Relaxed structures: F-43m ScPtSb(110) on F-43m SiC(100)

2 cells of ScPtSb(110) on 6 of SiC(100), with [1-10] along [001]; the film is strained by +2.9% and −2.9% in the plane and −0.2% along its normal. The learned potential PET-MAD placed the film on the substrate, for up to three pairs of terminations. DFT then relaxed up to 6 Å on each side of the interface, with the rest of the substrate held and the rest of the film rigid, and the same atoms of each slab alone.

The interface (54 C, 20 Pt, 20 Sb, 20 Sc and 54 Si atoms), relaxed in r2SCAN+rVV10:
168
Lattice="3.0762 3.0762 0 -9.2285 9.2285 0 0 0 56" pbc="T T F"
C -1.539 3.111 7.269
C -4.616 6.187 7.269
C -7.692 9.264 7.269
Si -2.813 3.08 8.428
Si -0.267 3.081 8.427
Si -5.89 6.156 8.428
Si -3.343 6.157 8.427
Si -8.966 9.232 8.428
Si -6.419 9.233 8.427
C -0.004 1.541 9.477
C -3.08 4.617 9.477
C 0.003 4.617 9.477
C -6.156 7.693 9.477
C -3.073 7.693 9.477
C -6.149 10.769 9.477
Si 1.538 1.551 10.576
Si -1.538 4.627 10.576
Si 1.539 4.606 10.578
Si -4.614 7.704 10.576
Si -1.537 7.682 10.578
Si -4.614 10.758 10.578
C -1.54 3.078 11.65
C 1.538 3.078 11.655
C -4.616 6.154 11.65
C -1.538 6.154 11.655
C -7.692 9.23 11.65
C -4.614 9.23 11.655
Si 0 0 12.747
Si -3.076 3.077 12.747
Si -0.002 3.076 12.746
Si -6.152 6.153 12.747
Si -3.078 6.153 12.746
Si -6.154 9.229 12.746
C 0 1.538 13.826
C -3.076 4.614 13.826
C 0 4.614 13.826
C -6.152 7.69 13.826
C -3.076 7.69 13.826
C -6.152 10.767 13.826
Si -1.538 1.538 14.913
Si 1.538 1.538 14.913
Si -4.614 4.614 14.913
Si -1.538 4.614 14.913
Si -7.69 7.69 14.913
Si -4.614 7.69 14.913
C -1.538 3.076 16.001
C 1.538 3.076 16.001
C -4.614 6.152 16.001
C -1.538 6.152 16.001
C -7.69 9.229 16.001
C -4.614 9.229 16.001
Si 0 0 17.088
Si -3.076 3.076 17.088
Si 0 3.076 17.088
Si -6.152 6.152 17.088
Si -3.076 6.152 17.088
Si -6.152 9.229 17.088
C 0 1.538 18.176
C -3.076 4.614 18.176
C 0 4.614 18.176
C -6.152 7.69 18.176
C -3.076 7.69 18.176
C -6.152 10.767 18.176
Si -1.538 1.538 19.264
Si 1.538 1.538 19.264
Si -4.614 4.614 19.264
Si -1.538 4.614 19.264
Si -7.69 7.69 19.264
Si -4.614 7.69 19.264
C -1.538 3.076 20.351
C 1.538 3.076 20.351
C -4.614 6.152 20.351
C -1.538 6.152 20.351
C -7.69 9.229 20.351
C -4.614 9.229 20.351
Si 0.01 3.076 21.424
Si -0.011 6.144 21.424
Si -3.088 6.153 21.448
Si -9.216 9.226 21.445
Si -6.155 6.155 21.457
Si -6.148 9.227 21.458
C 0.039 1.547 22.507
C -3.117 4.594 22.499
C 0.002 4.606 22.494
C -3.097 7.696 22.549
C -6.155 7.692 22.561
C -6.129 10.767 22.553
Si -1.575 4.575 23.544
Si -1.506 1.559 23.553
Si 1.563 1.566 23.636
Si -1.558 7.66 23.638
Si -7.677 7.701 23.677
Si -4.626 7.687 23.669
C -1.538 3.064 24.646
C -1.588 6.052 24.624
C 1.583 3.148 24.654
C -4.614 6.138 24.738
C -4.627 9.233 24.801
C -7.668 9.254 24.761
Si 0.021 3.319 25.703
Si -0.039 5.926 25.677
Si 0.006 0.219 25.797
Si -3.048 5.934 25.825
Si -6.137 6.154 25.852
Si -6.163 9.281 25.942
C 0.225 1.812 26.804
C -3.352 4.318 26.751
C -6.244 7.66 26.916
Pt -2.41 7.524 27.534
Pt -6.822 11.111 27.596
Sb -1.243 1.636 28.325
Sb -4.836 6.937 28.407
Sc -7.421 8.621 28.413
Sc -2.854 4.463 28.736
Sc -3.209 8.006 30.606
Sc 1.301 3.211 30.657
Pt -6.012 7.593 30.73
Sb -5.722 10.273 30.651
Pt -1.336 2.899 30.776
Sb -0.998 5.638 30.761
Sc -2.543 4.11 32.945
Sb -4.872 6.461 32.919
Pt -2.18 6.835 32.938
Sc -7.183 8.699 32.938
Pt -6.806 11.388 32.949
Sb -0.273 1.778 32.953
Pt -1.409 2.949 35.171
Sc 1.288 3.328 35.17
Sb -1.039 5.655 35.17
Pt -6.023 7.564 35.171
Sc -3.326 7.942 35.17
Sb -5.653 10.269 35.17
Sb -0.27 1.81 37.406
Sc -2.558 4.097 37.405
Sb -4.884 6.424 37.406
Pt -2.178 6.794 37.407
Sc -7.172 8.711 37.405
Pt -6.792 11.409 37.407
Pt -1.409 2.949 39.642
Sc 1.288 3.328 39.641
Sb -1.039 5.655 39.641
Pt -6.023 7.564 39.642
Sc -3.326 7.942 39.641
Sb -5.653 10.269 39.641
Sb -0.27 1.81 41.877
Sc -2.558 4.097 41.877
Sb -4.884 6.424 41.877
Pt -2.178 6.794 41.878
Sc -7.172 8.711 41.877
Pt -6.792 11.409 41.878
Pt -1.409 2.949 44.114
Sc 1.288 3.328 44.112
Sb -1.039 5.655 44.112
Pt -6.023 7.564 44.114
Sc -3.326 7.942 44.112
Sb -5.653 10.269 44.112
Sb -0.254 1.795 46.33
Sb -4.868 6.409 46.33
Sc -2.571 4.114 46.362
Pt -2.187 6.802 46.35
Sc -7.185 8.728 46.362
Pt -6.801 11.416 46.35
Pt -1.449 2.993 48.388
Pt -6.064 7.607 48.388
Sc 1.247 3.375 48.505
Sc -3.367 7.989 48.505
Sb -1.097 5.714 48.766
Sb -5.711 10.328 48.766

The strained slab of F-43m ScPtSb(110) alone (20 Pt, 20 Sb and 20 Sc atoms), relaxed in r2SCAN+rVV10:
60
Lattice="3.0762 3.0762 0 -9.2285 9.2285 0 0 0 33.6" pbc="T T F"
Sb -0.338 1.845 6.575
Sb -4.952 6.46 6.575
Sc -2.6 4.108 6.814
Sc -7.214 8.722 6.814
Pt -2.2 6.784 6.956
Pt -6.815 11.398 6.956
Sc 1.278 3.306 8.948
Sc -3.337 7.92 8.948
Pt -1.437 2.945 8.998
Sb -1.016 5.599 8.993
Pt -6.051 7.559 8.998
Sb -5.63 10.213 8.993
Sb -0.266 1.774 11.2
Sc -2.555 4.063 11.215
Sb -4.881 6.388 11.2
Pt -2.17 6.753 11.216
Sc -7.17 8.677 11.215
Pt -6.784 11.368 11.216
Pt -1.399 2.908 13.443
Sc 1.297 3.286 13.441
Sb -1.03 5.614 13.442
Pt -6.013 7.522 13.443
Sc -3.317 7.9 13.441
Sb -5.644 10.228 13.442
Sb -0.26 1.768 15.677
Sc -2.548 4.055 15.677
Sb -4.875 6.383 15.677
Pt -2.168 6.753 15.679
Sc -7.162 8.669 15.677
Pt -6.782 11.367 15.679
Pt -1.399 2.908 17.914
Sc 1.297 3.286 17.913
Sb -1.03 5.614 17.913
Pt -6.013 7.522 17.914
Sc -3.317 7.9 17.913
Sb -5.644 10.228 17.913
Sb -0.26 1.768 20.149
Sc -2.548 4.055 20.148
Sb -4.875 6.383 20.149
Pt -2.168 6.753 20.15
Sc -7.162 8.669 20.148
Pt -6.782 11.367 20.15
Pt -1.399 2.908 22.386
Sc 1.297 3.286 22.384
Sb -1.03 5.614 22.384
Pt -6.013 7.522 22.386
Sc -3.317 7.9 22.384
Sb -5.644 10.228 22.384
Sb -0.244 1.754 24.602
Sc -2.561 4.072 24.634
Sb -4.858 6.368 24.602
Pt -2.177 6.76 24.622
Sc -7.176 8.686 24.634
Pt -6.791 11.375 24.622
Pt -1.44 2.951 26.66
Pt -6.054 7.565 26.66
Sc 1.257 3.334 26.777
Sc -3.358 7.948 26.777
Sb -1.087 5.673 27.038
Sb -5.701 10.287 27.038

The interface (54 C, 20 Pt, 20 Sb, 20 Sc and 54 Si atoms), relaxed in r2SCAN+rVV10:
168
Lattice="3.0762 3.0762 0 -9.2285 9.2285 0 0 0 56" pbc="T T F"
Si 1.528 1.548 7.071
Si -1.548 4.625 7.071
Si -4.624 7.701 7.071
C 1.538 2.413 8.714
C -1.538 3.746 8.711
C -1.538 5.489 8.714
C -4.614 6.822 8.711
C -4.614 8.565 8.714
C -7.69 9.898 8.711
Si 0 0.004 9.651
Si -3.076 3.081 9.651
Si -0.001 3.078 9.652
Si -6.152 6.157 9.651
Si -3.078 6.155 9.652
Si -6.154 9.231 9.652
C -0.082 1.541 10.757
C -3.158 4.617 10.757
C 0.082 4.617 10.755
C -6.234 7.693 10.757
C -2.994 7.693 10.755
C -6.071 10.769 10.755
Si 1.538 1.54 11.818
Si -1.539 4.617 11.818
Si -4.615 7.693 11.818
Si -1.538 1.54 11.888
Si -4.615 4.616 11.888
Si -7.691 7.692 11.888
C -1.538 3.093 12.938
C 1.538 3.063 12.938
C -1.538 6.139 12.938
C -4.615 6.169 12.938
C -7.691 9.245 12.938
C -4.615 9.216 12.938
Si 0 0 14.024
Si -3.076 3.076 14.024
Si 0 3.076 14.024
Si -6.152 6.152 14.024
Si -3.076 6.152 14.024
Si -6.152 9.229 14.024
C 0 1.538 15.111
C -3.076 4.614 15.111
C 0 4.614 15.111
C -6.152 7.69 15.111
C -3.076 7.69 15.111
C -6.152 10.767 15.111
Si -1.538 1.538 16.199
Si 1.538 1.538 16.199
Si -4.614 4.614 16.199
Si -1.538 4.614 16.199
Si -7.69 7.69 16.199
Si -4.614 7.69 16.199
C -1.538 3.076 17.286
C 1.538 3.076 17.286
C -4.614 6.152 17.286
C -1.538 6.152 17.286
C -7.69 9.229 17.286
C -4.614 9.229 17.286
Si 0 0 18.374
Si -3.076 3.076 18.374
Si 0 3.076 18.374
Si -6.152 6.152 18.374
Si -3.076 6.152 18.374
Si -6.152 9.229 18.374
C 0 1.538 19.461
C -3.076 4.614 19.461
C 0 4.614 19.461
C -6.152 7.69 19.461
C -3.076 7.69 19.461
C -6.152 10.767 19.461
Si -1.538 1.538 20.549
Si 1.538 1.538 20.549
Si -4.614 4.614 20.549
Si -1.538 4.614 20.549
Si -7.69 7.69 20.549
Si -4.614 7.69 20.549
C -1.544 3.072 21.636
C 1.536 3.075 21.633
C -4.609 6.155 21.64
C -1.542 6.152 21.638
C -7.687 9.231 21.632
C -4.608 9.233 21.633
Si 0.001 0.004 22.71
Si -0.006 3.071 22.72
Si -6.145 6.159 22.727
Si -3.073 6.155 22.742
Si -0.01 6.15 22.73
Si -6.143 9.232 22.716
C -0.002 1.525 23.811
C -3.082 4.606 23.822
C -0.01 4.597 23.801
C -6.14 7.706 23.802
C -3.07 7.71 23.825
C -6.147 10.783 23.797
Si -4.615 4.624 24.94
Si -1.541 4.581 24.915
Si 1.515 4.613 24.89
Si -7.678 7.701 24.874
Si -4.605 7.713 24.921
Si -7.679 10.775 24.878
C -4.625 9.283 25.944
C -1.543 3.023 25.979
C 1.484 3.053 25.992
C -1.523 6.133 25.952
C -4.628 6.199 26.026
C -7.639 9.254 25.975
Si -3.053 6.052 26.918
Si -6.098 9.228 27.015
Si -0.062 2.991 27.078
Sb 0.005 0.182 27.442
Sc -0.02 5.734 27.523
Sc -6.269 6.535 27.512
Pt -2.696 4.881 28.916
Sb -2.204 7.477 29.042
Pt -6.167 10.387 29.02
Sc 0.859 1.365 30.814
Sb -1.449 3.662 30.887
Sb -6.072 8.452 30.882
Pt -3.372 8.811 31.044
Pt 1.233 4.05 31.087
Sc -3.775 6.085 31.099
Sc 0.106 5.225 33.143
Sb 2.404 2.928 33.169
Pt -2.601 4.864 33.209
Sb -2.235 7.591 33.224
Pt -7.237 9.503 33.17
Sc -4.531 9.902 33.177
Sc 0.864 1.405 35.415
Sb -1.463 3.733 35.415
Pt 1.244 4.103 35.417
Sc -3.75 6.019 35.415
Sb -6.077 8.347 35.415
Pt -3.371 8.717 35.417
Sb 2.382 2.964 37.651
Pt -2.601 4.872 37.652
Sc 0.095 5.25 37.651
Sb -2.232 7.578 37.651
Pt -7.216 9.486 37.652
Sc -4.519 9.865 37.651
Sc 0.864 1.405 39.886
Sb -1.463 3.733 39.887
Pt 1.244 4.103 39.888
Sc -3.75 6.019 39.886
Sb -6.077 8.347 39.887
Pt -3.371 8.717 39.888
Sb 2.382 2.964 42.122
Pt -2.601 4.872 42.124
Sc 0.095 5.25 42.122
Sb -2.232 7.578 42.122
Pt -7.216 9.486 42.124
Sc -4.519 9.865 42.122
Sc 0.864 1.405 44.358
Sb -1.463 3.733 44.358
Pt 1.244 4.103 44.359
Sc -3.75 6.019 44.358
Sb -6.077 8.347 44.358
Pt -3.371 8.717 44.359
Sb 2.399 2.949 46.576
Pt -2.61 4.88 46.596
Sc 0.081 5.267 46.607
Sb -2.215 7.563 46.576
Pt -7.225 9.494 46.596
Sc -4.533 9.882 46.607
Pt 1.203 4.146 48.633
Pt -3.411 8.761 48.633
Sc 0.823 1.453 48.751
Sc -3.791 6.067 48.751
Sb -1.52 3.792 49.012
Sb -6.135 8.406 49.012
